Relaxed structures from a DFT study of these cases:
- the reaction C4H7O* + H2O → butanal + OH* at a full inhibitor layer of butanal (bound by butanal → C4H7O* + ½ H2; 4.0 per nm²) on bare W(110)
- H2O adsorbed on a full inhibitor layer of butanal (bound by butanal → C4H7O* + ½ H2; 4.0 per nm²) on bare W(110)

They can include metastable forms and reference structures, such as a clean host or a free molecule. Learned potentials proposed many of the starting structures, and made any amorphous part.

A slab (C24H44O7W84), relaxed in r2SCAN+rVV10 with the first 42 atoms held:
159
Lattice="12.9382 0 0 -5.9863 11.47 0 0 0 27.5" pbc="T T F"
W 3.862 0.273 6
W 11.586 0.819 6
W 6.373 1.365 6
W 1.159 1.912 6
W 8.883 2.458 6
W 3.669 3.004 6
W -1.545 3.55 6
W 6.179 4.096 6
W 0.965 4.643 6
W 8.69 5.189 6
W 3.476 5.735 6
W -1.738 6.281 6
W 5.986 6.827 6
W 0.772 7.374 6
W 8.497 7.92 6
W 3.283 8.466 6
W -1.931 9.012 6
W 5.793 9.558 6
W 0.579 10.104 6
W -4.635 10.651 6
W 3.09 11.197 6
W 0 0 8.235
W 7.724 0.546 8.235
W 2.51 1.092 8.235
W 10.235 1.639 8.235
W 5.021 2.185 8.235
W -0.193 2.731 8.235
W 7.531 3.277 8.235
W 2.317 3.823 8.235
W 10.042 4.37 8.235
W 4.828 4.916 8.235
W -0.386 5.462 8.235
W 7.338 6.008 8.235
W 2.124 6.554 8.235
W -3.09 7.101 8.235
W 4.635 7.647 8.235
W -0.579 8.193 8.235
W 7.145 8.739 8.235
W 1.931 9.285 8.235
W -3.283 9.832 8.235
W 4.441 10.378 8.235
W -0.772 10.924 8.235
W 6.354 1.345 10.434
W -1.552 3.555 10.448
W 8.685 5.182 10.408
W 0.773 7.378 10.44
W -1.918 9.019 10.431
W 3.09 11.204 10.442
W 3.856 0.274 10.496
W 11.584 0.826 10.471
W 1.163 1.897 10.482
W 8.873 2.465 10.47
W 3.656 2.997 10.515
W 6.178 4.081 10.485
W 0.962 4.642 10.462
W 3.487 5.723 10.48
W -1.751 6.282 10.465
W 5.975 6.828 10.507
W 8.501 7.911 10.484
W 3.288 8.471 10.459
W 5.807 9.548 10.487
W 0.574 10.115 10.472
W -4.644 10.65 10.515
W 1.949 9.271 12.532
W 10.215 1.633 12.562
W 7.518 3.257 12.56
W 2.257 3.82 12.627
W -0.391 5.444 12.551
W 7.311 5.984 12.633
W -3.09 7.082 12.56
W 4.604 7.663 12.646
W -3.302 9.8 12.634
W 12.898 0.001 12.66
W 7.713 0.548 12.73
W 4.976 2.146 12.699
W 2.113 6.589 12.726
W -0.595 8.139 12.703
W -0.721 10.888 12.685
W 2.471 1.095 12.848
W -0.219 2.762 12.756
W 10.007 4.367 12.759
W 4.824 4.902 12.815
W 7.137 8.722 12.834
W 4.431 10.417 12.753
O 3.436 4.384 14.336
O 1.192 0.403 14.403
C -1.2 4.259 14.439
C 1.18 8.032 14.411
O 5.825 8.077 14.389
C 9.39 0.393 14.463
C 4.392 3.405 14.591
C 6.348 5.703 14.642
C 6.786 7.1 14.625
H 1.73 9 14.631
C -4.25 9.506 14.647
C -3.82 10.905 14.626
O 8.019 0.495 14.703
H 9.896 1.374 14.702
C 3.936 2.018 14.729
O 10.379 4.427 14.691
H -0.645 5.223 14.661
O -0.183 8.178 14.702
H 2.82 2.075 14.799
O -0.45 10.638 14.842
C -0.506 3.06 14.938
H 5.263 5.723 14.879
C 1.913 6.865 14.917
H 7.598 9.518 14.88
C 4.164 10.693 14.939
H -0.35 9.629 14.968
H 0.393 11.061 15.094
H 11.696 2.361 15.343
H 7.103 3.772 15.302
H 1.21 6.127 15.311
H -3.473 7.584 15.323
H 3.476 9.945 15.342
H 5.07 3.718 15.377
H 7.477 7.388 15.41
H -3.108 11.205 15.388
H 11.962 0.231 15.533
H 1.356 3.965 15.546
H 8.212 5.096 15.509
H 3.739 7.841 15.527
C 7.155 4.83 15.605
C -3.454 8.642 15.626
H -2.403 8.93 15.56
C 0.609 3.271 15.944
C 3.018 7.122 15.925
C 5.279 10.959 15.935
C 4.492 1.456 16.047
H 4.401 0.379 16.116
H 5.571 1.656 16.064
H 1.118 2.315 16.082
H 3.567 6.188 16.081
H 5.853 10.036 16.064
C 6.719 4.984 17.062
H 1.951 8.576 17.143
C -3.93 8.792 17.07
H 10.177 0.893 17.189
H 3.78 3.177 17.201
H -0.399 4.749 17.18
H 5.675 4.695 17.206
H 7.96 8.503 17.182
C 3.816 2.087 17.265
C 0.097 3.78 17.29
C 2.475 7.622 17.263
C 4.748 11.428 17.289
H 2.787 1.736 17.362
H 6.816 6.024 17.386
H -3.846 9.833 17.395
H -0.63 3.086 17.719
H 7.334 4.368 17.721
H 1.764 6.909 17.688
H -3.335 8.177 17.748
H 4.07 10.686 17.721
H 11.547 0.127 18
H 0.915 3.901 18.006
H 3.279 7.774 17.988
H 4.346 1.819 18.182

A slab (C24H44O7W84), relaxed in r2SCAN+rVV10 with the first 42 atoms held:
159
Lattice="12.9382 0 0 -5.9863 11.47 0 0 0 27.5" pbc="T T F"
W 3.862 0.273 6
W 11.586 0.819 6
W 6.373 1.365 6
W 1.159 1.912 6
W 8.883 2.458 6
W 3.669 3.004 6
W -1.545 3.55 6
W 6.179 4.096 6
W 0.965 4.643 6
W 8.69 5.189 6
W 3.476 5.735 6
W -1.738 6.281 6
W 5.986 6.827 6
W 0.772 7.374 6
W 8.497 7.92 6
W 3.283 8.466 6
W -1.931 9.012 6
W 5.793 9.558 6
W 0.579 10.104 6
W -4.635 10.651 6
W 3.09 11.197 6
W 0 0 8.235
W 7.724 0.546 8.235
W 2.51 1.092 8.235
W 10.235 1.639 8.235
W 5.021 2.185 8.235
W -0.193 2.731 8.235
W 7.531 3.277 8.235
W 2.317 3.823 8.235
W 10.042 4.37 8.235
W 4.828 4.916 8.235
W -0.386 5.462 8.235
W 7.338 6.008 8.235
W 2.124 6.554 8.235
W -3.09 7.101 8.235
W 4.635 7.647 8.235
W -0.579 8.193 8.235
W 7.145 8.739 8.235
W 1.931 9.285 8.235
W -3.283 9.832 8.235
W 4.441 10.378 8.235
W -0.772 10.924 8.235
W 6.372 1.358 10.411
W -1.548 3.557 10.45
W 8.689 5.182 10.409
W -1.931 9.004 10.412
W 3.088 11.204 10.45
W 3.863 0.263 10.49
W 11.583 0.825 10.47
W 1.167 1.896 10.486
W 8.875 2.466 10.473
W 3.655 3 10.51
W 6.18 4.086 10.488
W 0.962 4.648 10.468
W 3.486 5.721 10.485
W -1.746 6.289 10.474
W 5.973 6.825 10.51
W 0.769 7.382 10.451
W 8.499 7.911 10.489
W 3.282 8.472 10.468
W 5.802 9.544 10.488
W 0.571 10.112 10.474
W -4.649 10.647 10.511
W 10.229 1.633 12.556
W 4.993 2.153 12.641
W 7.533 3.26 12.566
W 2.268 3.822 12.646
W -0.388 5.458 12.556
W 7.319 5.976 12.634
W -3.082 7.085 12.568
W 1.939 9.278 12.555
W -3.305 9.801 12.64
W -0.769 10.908 12.569
W 2.113 6.586 12.745
W 4.594 7.647 12.652
W 6.907 11.468 12.652
W 7.695 0.54 12.758
W 2.495 1.07 12.836
W -0.206 2.767 12.753
W 10.015 4.365 12.764
W 4.817 4.893 12.83
W -0.6 8.188 12.769
W 7.134 8.717 12.834
W 4.431 10.414 12.758
O 1.173 0.418 14.386
C 9.446 0.426 14.447
C -1.177 4.249 14.444
O 3.484 4.259 14.372
C 1.184 8.053 14.435
O 5.82 8.06 14.386
C 4.004 1.886 14.638
C 4.437 3.282 14.624
C 6.355 5.683 14.639
C 6.778 7.084 14.63
H 1.755 9.011 14.647
C -4.27 9.514 14.647
C -3.852 10.916 14.632
O 8.083 0.574 14.704
H 9.982 1.4 14.666
O 10.402 4.399 14.694
H -0.635 5.223 14.659
O -0.174 8.24 14.706
H 2.911 1.898 14.858
C -0.453 3.066 14.939
H 5.263 5.688 14.864
C 1.89 6.866 14.937
H 7.577 9.513 14.876
C 4.186 10.715 14.943
H -1.169 2.344 15.34
H 7.137 3.764 15.308
H 1.167 6.147 15.33
H -3.465 7.604 15.32
H 3.475 9.99 15.347
H -1.194 11.45 15.32
H 5.122 3.572 15.415
H 7.471 7.377 15.412
H -3.163 11.214 15.416
H 1.384 4.021 15.547
H 8.21 5.109 15.545
H 12.005 0.207 15.556
C 4.798 1.036 15.626
H 5.849 1.334 15.565
C 7.158 4.821 15.616
H 3.702 7.843 15.573
C -3.46 8.662 15.626
H -2.41 8.963 15.555
C 0.662 3.3 15.942
C 3.024 7.06 15.927
H 3.609 6.135 15.958
H 1.22 10.915 16.011
C 5.296 10.957 15.95
H 1.205 2.36 16.077
H 0.279 9.706 16.118
H 5.841 10.017 16.091
O 0.814 10.308 16.651
C 4.314 1.17 17.068
C 6.683 4.962 17.062
C -3.936 8.801 17.071
H 3.266 0.873 17.172
H 10.222 0.93 17.181
H -0.391 4.738 17.189
H 5.635 4.668 17.176
H 7.959 8.492 17.185
C 0.134 3.784 17.292
C 2.532 7.391 17.335
C 4.752 11.443 17.293
H 4.389 2.207 17.405
H 6.765 5.999 17.395
H 1.992 8.339 17.352
H -3.868 9.84 17.401
H 4.92 0.547 17.726
H -0.572 3.064 17.715
H 7.282 4.344 17.732
H 1.862 6.609 17.703
H -3.327 8.195 17.744
H 4.033 10.73 17.704
H 11.542 0.108 18.022
H 0.946 3.924 18.009
H 3.372 7.467 18.032

A slab (C24H42O6W84), relaxed in r2SCAN+rVV10 with the first 42 atoms held:
156
Lattice="12.9382 0 0 -5.9863 11.47 0 0 0 27.5" pbc="T T F"
W 3.862 0.273 6
W 11.586 0.819 6
W 6.373 1.365 6
W 1.159 1.912 6
W 8.883 2.458 6
W 3.669 3.004 6
W -1.545 3.55 6
W 6.179 4.096 6
W 0.965 4.643 6
W 8.69 5.189 6
W 3.476 5.735 6
W -1.738 6.281 6
W 5.986 6.827 6
W 0.772 7.374 6
W 8.497 7.92 6
W 3.283 8.466 6
W -1.931 9.012 6
W 5.793 9.558 6
W 0.579 10.104 6
W -4.635 10.651 6
W 3.09 11.197 6
W 0 0 8.235
W 7.724 0.546 8.235
W 2.51 1.092 8.235
W 10.235 1.639 8.235
W 5.021 2.185 8.235
W -0.193 2.731 8.235
W 7.531 3.277 8.235
W 2.317 3.823 8.235
W 10.042 4.37 8.235
W 4.828 4.916 8.235
W -0.386 5.462 8.235
W 7.338 6.008 8.235
W 2.124 6.554 8.235
W -3.09 7.101 8.235
W 4.635 7.647 8.235
W -0.579 8.193 8.235
W 7.145 8.739 8.235
W 1.931 9.285 8.235
W -3.283 9.832 8.235
W 4.441 10.378 8.235
W -0.772 10.924 8.235
W 6.371 1.353 10.411
W 8.691 5.18 10.405
W -1.934 9.019 10.399
W 3.861 0.265 10.485
W 11.594 0.828 10.464
W 1.169 1.904 10.488
W 8.875 2.467 10.465
W 3.655 3.002 10.504
W -1.539 3.566 10.457
W 6.182 4.084 10.483
W 0.957 4.656 10.498
W 3.5 5.718 10.475
W -1.745 6.267 10.483
W 5.973 6.823 10.501
W 0.762 7.388 10.458
W 8.493 7.91 10.483
W 3.269 8.481 10.486
W 5.797 9.543 10.49
W 0.588 10.121 10.477
W -4.647 10.649 10.511
W 3.086 11.2 10.467
W 10.232 1.657 12.527
W -3.128 7.068 12.546
W 5.003 2.14 12.631
W 7.539 3.257 12.552
W -0.407 5.48 12.645
W 7.308 5.966 12.637
W -0.643 8.236 12.609
W 1.904 9.226 12.646
W -3.297 9.795 12.643
W -0.764 10.893 12.582
W 6.908 11.462 12.641
W 2.29 3.795 12.652
W 2.2 6.585 12.724
W 4.606 7.64 12.659
W 4.425 10.412 12.744
W 7.7 0.524 12.764
W 2.496 1.072 12.827
W -0.197 2.807 12.773
W 10.022 4.37 12.793
W 4.824 4.871 12.833
W 7.135 8.716 12.82
O -0.258 7.149 14.282
O 1.165 0.389 14.377
C 9.525 0.51 14.402
O 3.522 4.194 14.39
O 5.827 8.062 14.39
H 9.97 1.564 14.516
C 1.1 7.589 14.453
C 4.063 1.826 14.647
C 4.485 3.226 14.63
C -1.209 4.129 14.551
C 6.362 5.677 14.649
C 6.784 7.08 14.626
C -3.849 10.897 14.626
O 8.176 0.554 14.694
O 10.344 4.263 14.724
C -4.265 9.495 14.651
H 2.969 1.833 14.87
H -0.703 5.041 14.911
H 5.273 5.675 14.881
C 1.96 6.491 14.915
H 7.588 9.483 14.893
C -0.52 2.887 14.96
H 1.156 8.54 15.008
C 4.408 10.94 14.951
H 1.35 5.645 15.228
H 5.377 11.364 15.226
H 11.696 2.147 15.311
H 7.172 3.77 15.322
H -3.448 7.58 15.298
H -1.147 11.379 15.323
H 5.185 3.523 15.404
H 7.484 7.372 15.401
H -3.162 11.205 15.408
H -2.39 8.94 15.521
C 4.861 0.967 15.628
H 5.914 1.254 15.557
H 1.356 3.731 15.632
C 7.176 4.828 15.628
H 8.225 5.129 15.555
H 3.694 7.56 15.606
C -3.438 8.636 15.61
H 2.878 9.694 15.788
C 0.591 3.036 15.988
C 3.02 6.777 15.952
H 1.088 2.068 16.09
H 3.622 5.872 16.069
C 3.852 10.101 16.076
H 4.514 9.249 16.247
C 4.382 1.113 17.072
C 6.699 4.964 17.073
C -3.89 8.762 17.064
H 9.029 0.295 17.213
H 3.335 0.82 17.184
H 5.661 4.641 17.19
H 1.824 8.059 17.247
H 8.004 8.461 17.187
H -0.415 4.469 17.28
C 2.423 7.147 17.309
H 4.463 2.153 17.4
C 0.069 3.49 17.35
H 6.751 6.006 17.399
H -3.808 9.796 17.405
C 3.708 10.913 17.365
H 4.981 0.5 17.749
H -0.673 2.786 17.738
H 7.317 4.369 17.747
H 1.773 6.349 17.676
H -3.279 8.14 17.722
H 4.679 11.296 17.69
H 0.878 3.567 18.082
H 3.206 7.315 18.053
H 3.301 10.301 18.174

A slab (C20H36O6W84), relaxed in r2SCAN+rVV10 with the first 42 atoms held:
146
Lattice="12.9382 0 0 -5.9863 11.47 0 0 0 27.5" pbc="T T F"
W 3.862 0.273 6
W 11.586 0.819 6
W 6.373 1.365 6
W 1.159 1.912 6
W 8.883 2.458 6
W 3.669 3.004 6
W -1.545 3.55 6
W 6.179 4.096 6
W 0.965 4.643 6
W 8.69 5.189 6
W 3.476 5.735 6
W -1.738 6.281 6
W 5.986 6.827 6
W 0.772 7.374 6
W 8.497 7.92 6
W 3.283 8.466 6
W -1.931 9.012 6
W 5.793 9.558 6
W 0.579 10.104 6
W -4.635 10.651 6
W 3.09 11.197 6
W 0 0 8.235
W 7.724 0.546 8.235
W 2.51 1.092 8.235
W 10.235 1.639 8.235
W 5.021 2.185 8.235
W -0.193 2.731 8.235
W 7.531 3.277 8.235
W 2.317 3.823 8.235
W 10.042 4.37 8.235
W 4.828 4.916 8.235
W -0.386 5.462 8.235
W 7.338 6.008 8.235
W 2.124 6.554 8.235
W -3.09 7.101 8.235
W 4.635 7.647 8.235
W -0.579 8.193 8.235
W 7.145 8.739 8.235
W 1.931 9.285 8.235
W -3.283 9.832 8.235
W 4.441 10.378 8.235
W -0.772 10.924 8.235
W 6.383 1.357 10.425
W 8.69 5.185 10.404
W -1.931 9.018 10.406
W 3.864 0.267 10.484
W 11.588 0.844 10.471
W 1.172 1.902 10.49
W 8.902 2.486 10.47
W 3.662 2.998 10.507
W -1.536 3.574 10.463
W 6.184 4.087 10.484
W 0.961 4.655 10.494
W 3.493 5.711 10.462
W -1.74 6.27 10.484
W 5.977 6.827 10.493
W 0.762 7.39 10.47
W 8.493 7.917 10.478
W 3.259 8.474 10.491
W 5.8 9.564 10.5
W 0.573 10.095 10.47
W -4.648 10.649 10.515
W 3.092 11.19 10.47
W -3.134 7.066 12.537
W 7.668 0.596 12.556
W 10.188 1.605 12.59
W 7.544 3.263 12.577
W 2.276 3.796 12.648
W 7.31 5.974 12.647
W 4.624 7.595 12.601
W -0.617 8.232 12.612
W -3.289 9.793 12.644
W -0.755 10.891 12.592
W 6.868 11.457 12.645
W 5.003 2.135 12.67
W -0.406 5.476 12.654
W 2.197 6.614 12.72
W 1.929 9.265 12.732
W 4.416 10.464 12.671
W 2.492 1.07 12.822
W -0.194 2.819 12.763
W 10.021 4.38 12.784
W 4.818 4.881 12.816
W 7.152 8.696 12.838
O -0.269 7.084 14.285
O 3.261 9.835 14.344
O 1.169 0.403 14.357
O 3.504 4.234 14.377
O 5.754 8.094 14.361
C 1.063 7.55 14.489
C 4.465 3.264 14.628
C -1.262 4.087 14.555
C 6.349 5.713 14.641
C 6.733 7.134 14.614
C -4.272 9.505 14.642
C -3.851 10.908 14.614
C 4.03 1.865 14.665
O 10.289 4.224 14.71
H 3.021 10.634 14.834
H 2.936 1.877 14.878
C -0.62 2.808 14.925
H 5.258 5.686 14.858
C 2.008 6.534 14.929
H 7.576 9.513 14.874
H -0.748 4.971 14.965
H 1.083 8.508 15.028
H 11.551 2.076 15.209
H 1.509 5.603 15.202
H -3.499 7.587 15.317
H 5.157 3.565 15.409
H 7.167 3.832 15.362
H 7.399 7.441 15.416
H -3.173 11.215 15.405
H -1.185 11.435 15.399
H -2.412 8.928 15.526
H 5.856 1.327 15.633
H 8.204 5.202 15.587
C -3.466 8.646 15.618
C 4.805 1.027 15.685
H 1.218 3.627 15.695
C 7.156 4.894 15.65
H 3.518 7.874 15.682
C 0.451 2.907 16.002
H 3.804 6.173 16.015
C 3.028 6.942 15.969
H 0.955 1.941 16.083
C 4.281 1.203 17.109
C 6.655 5.051 17.085
C -3.918 8.799 17.069
H 3.234 0.899 17.192
H 5.622 4.709 17.193
H 7.97 8.52 17.193
H -0.608 4.284 17.313
H 4.338 2.252 17.413
C -0.119 3.308 17.362
H 6.68 6.1 17.391
C 2.394 7.077 17.354
H 1.619 7.848 17.36
H -3.818 9.836 17.398
H -0.865 2.584 17.699
H 1.926 6.138 17.662
H -3.321 8.174 17.735
H 4.862 0.614 17.822
H 7.274 4.482 17.781
H 0.666 3.362 18.121
H 3.14 7.347 18.105
